Relaxed surfaces of FeReW2B3 (Cmcm)

Miller indices refer to the conventional cell with roughly a = 3.2 Å, b = 8.4 Å, c = 10.7 Å. A slab's termination, or an adsorbate's site, needn't be the most stable one. Unless it was free, the lattice is the bulk crystal's, which may come from another functional.

A (130) slab (30 B, 10 Fe, 10 Re and 20 W atoms, net moment 17.6 μB), relaxed in r2SCAN:
70
Lattice="6.3024 0 0 0 10.8281 0 0 0 24.0674" pbc="T T F"
B 3.944 2.707 7.342
B 3.437 1.061 7.37
B 3.437 4.353 7.37
B 5.657 8.121 7.624
W 5.633 1.245 7.737
W 5.633 4.169 7.737
B 6.234 6.499 7.736
B 6.234 9.743 7.736
Fe 1.695 0.003 7.819
Fe 1.695 5.411 7.819
Re 1.78 2.707 7.987
Re 1.564 8.121 8.038
W 4.005 6.588 8.13
W 4.005 9.654 8.13
B 1.096 1.139 9.472
B 1.096 4.275 9.472
W 3.415 1.166 9.686
W 3.415 4.248 9.686
B 3.393 8.121 9.664
Fe 5.743 5.419 9.897
Re 5.725 8.121 9.939
Fe 5.743 10.823 9.897
Re 5.728 2.707 9.99
B 1.796 2.707 10.209
W 1.748 6.59 10.208
W 1.748 9.653 10.208
B 4.074 6.566 10.391
B 4.074 9.676 10.391
B 5.099 1.127 11.555
B 5.099 4.287 11.555
B 1.047 8.121 11.738
W 1.084 1.183 11.781
W 1.084 4.231 11.781
Fe 3.418 0 12.034
Fe 3.418 5.414 12.034
Re 3.357 8.121 12.01
Re 3.478 2.707 12.057
B 5.788 2.707 12.329
W 5.751 6.597 12.287
W 5.751 9.645 12.287
B 1.736 6.541 12.512
B 1.736 9.701 12.512
B 2.762 1.152 13.676
B 2.762 4.262 13.676
W 5.087 1.176 13.859
W 5.087 4.239 13.859
B 5.039 8.121 13.858
Re 1.11 2.707 14.128
Re 1.107 8.121 14.077
Fe 1.092 0.005 14.17
Fe 1.092 5.409 14.17
B 3.442 2.707 14.404
W 3.42 6.58 14.382
W 3.42 9.662 14.382
B 5.739 6.553 14.595
B 5.739 9.689 14.595
W 2.83 1.174 15.938
W 2.83 4.24 15.938
Re 5.271 2.707 16.029
Re 5.055 8.121 16.081
Fe 5.14 5.417 16.248
Fe 5.14 10.825 16.248
B 0.601 1.085 16.332
B 0.601 4.329 16.332
W 1.202 6.659 16.33
W 1.202 9.583 16.33
B 1.178 2.707 16.443
B 3.398 6.475 16.697
B 2.891 8.121 16.725
B 3.398 9.767 16.697

A (113) slab (30 B, 10 Fe, 10 Re and 20 W atoms, net moment 16.5 μB), relaxed in r2SCAN with the first 23 atoms held:
70
Lattice="4.5188 0 0 -1.3154 13.9226 0 0 0 25.877" pbc="T T F"
B 3.365 7.621 10.86
W -0.071 12.467 11.033
Re 3.476 0.266 11.347
B 0.184 2.234 11.389
B 2.32 11.901 11.701
Fe 1.068 10.255 11.908
B -0.184 8.609 12.115
B 3.267 4.353 12.426
Re -0.025 6.322 12.468
W 2.206 8.044 12.783
W 1.245 0.935 12.965
Fe 3.451 2.377 13.042
B 3.289 12.889 12.955
W 1.138 3.819 13.119
B 2.297 5.788 13.129
W 3.38 10.633 13.301
Re 1.092 12.355 13.616
B 3.635 0.401 13.658
B 1.252 10.067 13.969
Fe 0 8.421 14.176
B 3.267 6.775 14.384
B 2.199 2.52 14.695
Re 3.426 4.488 14.737
Fe 3.151 13.769 7.392
B 1.952 12.125 7.633
B 0.962 8.028 7.946
B -0.154 9.395 8.013
Re 2.068 9.947 8.135
W -0.211 11.667 8.315
B 2.302 2.575 8.403
Fe 1.059 6.012 8.452
B 1.161 3.91 8.558
W 3.34 4.581 8.617
W 3.259 7.484 8.616
W 2.37 0.344 8.811
Re 0.034 2.091 9.11
B -1.104 13.736 9.419
Fe 2.144 12.096 9.705
B 0.86 10.429 9.87
B -0.142 6.18 10.147
Re 1.046 8.163 10.243
W 3.268 9.873 10.485
B 1.167 0.811 10.678
W 2.313 2.797 10.728
Fe 0.025 4.206 10.758
W 2.216 5.63 10.834
W 1.132 6.194 15.057
Fe 2.359 0.566 15.336
B 2.194 11.066 15.259
W -1.155 13.056 15.258
W 0.072 1.979 15.354
B 1.232 3.968 15.385
W 2.306 8.807 15.613
Re 0.003 10.505 15.851
B 1.201 12.505 15.947
B 0.201 8.242 16.226
Fe 3.443 6.615 16.298
Re 2.347 2.805 16.975
W 0.142 4.492 17.263
W 3.581 0.214 17.46
B 1.263 0.905 17.47
W 2.308 11.195 17.486
B 0.104 2.22 17.652
Fe 0.008 12.684 17.656
B 2.446 5.011 17.754
W 1.259 6.976 17.769
Re 3.492 8.676 17.959
B 1.187 9.27 18.063
B 0.062 10.632 18.142
B 3.49 6.357 18.292

A (114) slab (36 B, 12 Fe, 12 Re and 24 W atoms, net moment 19.3 μB), relaxed in r2SCAN:
84
Lattice="4.5188 0 0 -0.2477 15.9189 0 0 0 25.8054" pbc="T T F"
B 1.206 0.257 7.354
W 1.037 13.972 7.601
B 0.072 1.572 7.674
B 4.417 5.729 7.659
W 2.257 2.223 7.851
Fe -0.015 3.664 7.882
B 3.297 7.072 7.892
Fe 2.145 11.592 7.887
B 3.337 13.372 7.861
B 0.931 9.847 7.957
Re 3.193 15.628 8.014
Re 1.002 7.607 8.129
W 2.191 5.1 8.242
W 3.245 9.26 8.543
W -0.035 11.761 9.21
B -0.207 14.092 9.369
B 3.307 3.576 9.58
W 1.22 0.146 9.689
Fe 3.467 1.542 9.934
B 4.311 7.83 9.918
B 2.346 11.133 9.913
Re -0.016 5.53 9.954
Fe 1.065 9.489 10.007
Re 2.164 13.429 9.954
W 1.151 2.934 10.197
B 3.359 15.417 10.211
B 2.319 4.907 10.46
W 2.199 7.192 10.455
B 3.326 11.943 11.278
W 3.379 9.672 11.355
B 2.212 1.446 11.616
W -0.076 13.922 11.637
Re 3.419 3.401 11.904
B 3.269 5.702 11.882
Fe 0.003 7.363 11.914
Re 1.093 11.373 11.869
Fe 2.132 15.32 11.899
B 1.252 9.024 11.96
W 0.064 0.828 12.225
B 2.323 13.273 12.242
W 1.134 5.057 12.444
B 1.235 2.762 12.489
B 2.216 9.831 13.317
W 2.317 7.536 13.362
W 3.387 11.765 13.581
B 0.881 15.238 13.563
B 2.2 3.568 13.846
Re 2.358 1.219 13.936
Fe 3.448 5.229 13.892
B 0.182 6.89 13.924
Re 0.032 9.192 13.902
Fe 1.071 13.191 13.907
B 1.239 11.146 14.19
W 3.279 14.589 14.168
B 0.125 0.649 14.527
W 0.072 2.92 14.45
B 1.132 7.685 15.345
W 1.252 5.401 15.35
W 2.3 9.659 15.609
B -0.155 13.094 15.595
Fe 2.386 3.103 15.798
B 1.105 1.459 15.892
B 3.659 4.762 15.887
Re 3.467 7.062 15.852
Fe -0.016 11.05 15.872
Re 1.039 15.082 15.851
W 2.231 12.446 16.116
B 0.144 9.017 16.225
B 3.41 14.419 16.436
W 3.486 0.831 16.596
W 0.206 3.332 17.262
W 1.26 7.493 17.563
Re 2.449 4.985 17.676
B 2.52 2.745 17.849
Re 0.01 12.883 17.792
Fe 1.306 1 17.919
B 0.154 5.52 17.914
Fe 3.466 8.928 17.923
B -0.133 15.139 17.944
W 1.194 10.369 17.954
B 3.553 6.863 18.147
B 3.379 11.02 18.131
W 2.167 14.539 18.205
B 2.245 12.335 18.451

A (131) slab (36 B, 12 Fe, 12 Re and 24 W atoms, net moment 19.4 μB), relaxed in r2SCAN with the first 30 atoms held:
84
Lattice="6.3024 0 0 2.2968 11.0283 0 0 0 26.8265" pbc="T T F"
B 4.067 1.811 11.242
Fe 1.709 4.522 11.477
B 5.653 7.234 11.713
W 4.056 5.62 11.965
Re 1.691 7.184 11.972
B 6.348 5.56 12.167
B 1.075 0.03 12.251
W 3.367 0.01 12.46
W 4.056 8.638 12.548
Fe 8.011 9.838 12.504
B 1.075 3.088 12.841
B 6.348 8.618 12.758
Re 5.732 1.464 13.037
W 3.367 3.028 13.043
B 1.77 1.414 13.295
Fe 5.714 4.126 13.531
B 3.356 6.837 13.767
W 1.759 5.223 14.019
Re 5.697 6.787 14.025
B 4.051 5.164 14.221
B 7.378 10.662 14.304
W 3.367 10.642 14.514
W 1.759 8.241 14.602
Fe 5.714 9.441 14.558
B 4.051 8.221 14.811
B 5.081 2.691 14.895
Re 3.435 1.067 15.09
W 1.07 2.632 15.097
B 5.776 1.017 15.349
Fe 3.418 3.729 15.585
Fe 6.244 5.396 7.475
B 3.954 8.081 7.679
B 4.586 6.536 7.933
W 2.269 6.531 7.975
B 4.535 9.649 8.005
B 5.75 0.675 8.124
Re 6.194 8.067 8.123
Fe 6.296 10.659 8.353
W 1.655 0.831 8.523
B 6.275 2.248 8.512
W 2.323 9.446 8.467
B 5.719 3.825 8.697
Re 4.054 2.213 9.044
W 1.643 3.761 8.988
Fe 4.069 4.893 9.16
B 1.697 7.637 9.724
W 6.342 5.994 9.898
Re 4.021 7.563 9.984
B 2.392 5.904 10.11
B 3.384 0.401 10.204
W 5.705 0.419 10.428
Fe 4.027 10.234 10.435
W 6.355 9.037 10.516
B 2.373 9.034 10.684
B 3.373 3.524 10.753
Re 1.709 1.857 11.015
W 5.687 3.434 10.978
B 7.346 6.434 15.847
Re 3.402 6.393 16.045
W 5.735 4.824 16.061
B 1.746 4.746 16.296
B 5.045 10.227 16.374
W 7.363 10.219 16.545
W 5.709 7.832 16.64
Fe 3.38 9.038 16.633
B 2.768 2.335 16.946
B 1.732 7.84 16.866
Re 1.115 0.683 17.036
B 3.431 0.603 17.325
W 5.118 2.297 17.285
Fe 1.084 3.356 17.811
W 3.484 4.509 18.04
Re 7.338 6.03 18.027
B 5.692 4.354 18.332
W 3.47 7.388 18.544
W 5.079 9.826 18.592
B 5.151 5.913 18.685
Fe 7.414 8.602 18.718
Re 5.201 0.195 18.889
B 5.666 7.524 18.941
W 2.802 1.687 19.044
B 0.466 1.75 18.96
B 2.872 9.634 19.036
B 1.114 0.21 19.351

A (113) slab (60 B, 20 Fe, 20 Re and 40 W atoms, net moment 33 μB), relaxed in r2SCAN:
140
Lattice="4.5188 0 0 1.8879 27.8452 0 0 0 26.0841" pbc="T T F"
Fe 6.347 27.672 7.391
B 5.145 26.027 7.639
B 2.096 12.313 7.827
B 1.015 8.064 7.944
B 4.159 21.918 7.927
B 4.409 9.42 8.016
B 3.04 23.288 8.006
Re 2.102 10.012 8.142
Re 5.262 23.844 8.128
W 4.328 11.699 8.34
B 3.134 13.658 8.339
W 2.983 25.567 8.316
B 2.308 2.574 8.403
Fe 1.08 6.033 8.439
B 5.469 16.431 8.421
Fe 4.245 19.879 8.414
B 1.169 3.915 8.548
W 3.351 4.592 8.617
W 3.29 7.51 8.604
B 4.311 17.746 8.576
W 1.995 18.43 8.606
W 1.935 21.363 8.583
W 2.362 0.335 8.805
W 5.435 14.169 8.833
Re 4.556 2.093 9.078
Re 3.224 15.854 9.085
B 2.086 27.643 9.411
Fe 5.336 25.996 9.715
Fe 2.142 12.056 9.835
B 0.875 10.443 9.88
B 4.054 24.328 9.862
B 4.399 6.186 10.14
B 3.059 20.064 10.118
Re 1.076 8.185 10.238
Re 4.246 22.061 10.222
W 3.291 9.877 10.493
W 1.944 23.769 10.475
B 1.153 0.804 10.662
W 2.313 2.797 10.725
B 4.345 14.691 10.701
W 5.498 16.678 10.719
Fe 3.221 18.086 10.74
Fe 4.56 4.205 10.753
W 2.236 5.632 10.827
B 3.41 7.62 10.829
W 5.416 19.516 10.804
B 2.067 21.511 10.807
W 3.119 26.377 11.033
W 4.451 12.482 11.056
Re 3.444 0.252 11.342
B 0.16 2.224 11.316
B 3.336 16.102 11.297
Re 2.131 14.179 11.38
B 5.518 25.804 11.722
B 2.346 11.924 11.779
Fe 1.083 10.282 11.918
Fe 4.256 24.172 11.898
B 4.36 8.61 12.127
B 3.018 22.507 12.105
B 3.295 4.351 12.42
B 1.978 18.258 12.412
Re 3.177 20.229 12.444
Re 4.497 6.328 12.475
W 5.398 21.966 12.743
W 2.218 8.062 12.767
W 1.227 0.935 12.938
Fe 3.451 2.377 13.042
B 3.291 12.903 13.002
W 4.439 14.872 12.962
Fe 2.136 16.3 13.042
B 1.96 26.808 12.967
W 1.156 3.819 13.146
B 2.311 5.791 13.117
W 4.351 17.728 13.122
B 5.499 19.697 13.083
W 3.392 10.633 13.341
W 2.054 24.538 13.317
Re 1.094 12.37 13.64
Re 4.293 26.272 13.609
B 3.607 0.403 13.664
B 2.293 14.342 13.672
B 1.253 10.093 13.979
B 4.43 23.989 13.957
Fe 4.534 8.427 14.186
Fe 3.188 22.318 14.166
B 1.925 20.675 14.305
B 3.272 6.795 14.362
Re 3.458 4.502 14.742
Re 2.14 18.421 14.704
B 2.224 2.53 14.768
B 5.454 16.498 14.787
W 4.339 20.117 15.028
W 1.152 6.222 15.051
Fe 2.342 0.549 15.331
B 2.204 11.089 15.277
W 3.374 13.083 15.28
Fe 1.05 14.514 15.344
B 5.38 24.98 15.255
W 2.035 26.967 15.257
W 4.589 1.956 15.359
B 1.23 3.95 15.422
W 3.292 15.921 15.365
B 4.445 17.908 15.383
W 2.328 8.83 15.609
W 5.499 22.723 15.591
Re 3.195 24.414 15.846
Re 4.544 10.538 15.862
B 4.391 26.414 15.944
B 1.212 12.535 15.966
B 4.736 8.271 16.222
Fe 2.129 20.543 16.249
B 3.396 22.156 16.204
Fe 3.454 6.603 16.369
B 2.185 4.956 16.673
Re 2.346 2.661 17.006
Re 5.566 16.746 16.999
W 4.54 4.419 17.279
W 3.355 18.431 17.251
W 3.551 0.162 17.467
B 1.214 0.839 17.536
W 2.336 11.237 17.501
W 2.276 14.17 17.478
B 4.479 14.854 17.508
W 5.5 25.09 17.48
Fe 3.191 26.567 17.645
B 4.594 2.18 17.682
Fe 4.545 12.72 17.67
B 3.321 16.168 17.663
B 5.656 18.941 17.745
W 4.462 20.9 17.744
W 1.288 7.032 17.768
Re 2.169 22.587 17.942
Re 3.528 8.755 17.956
B 1.231 9.311 18.078
B 4.381 23.179 18.068
B 3.256 24.535 18.14
B 4.631 10.681 18.157
B 2.175 20.286 18.257
B 3.645 6.573 18.445
Fe 2.443 4.927 18.693
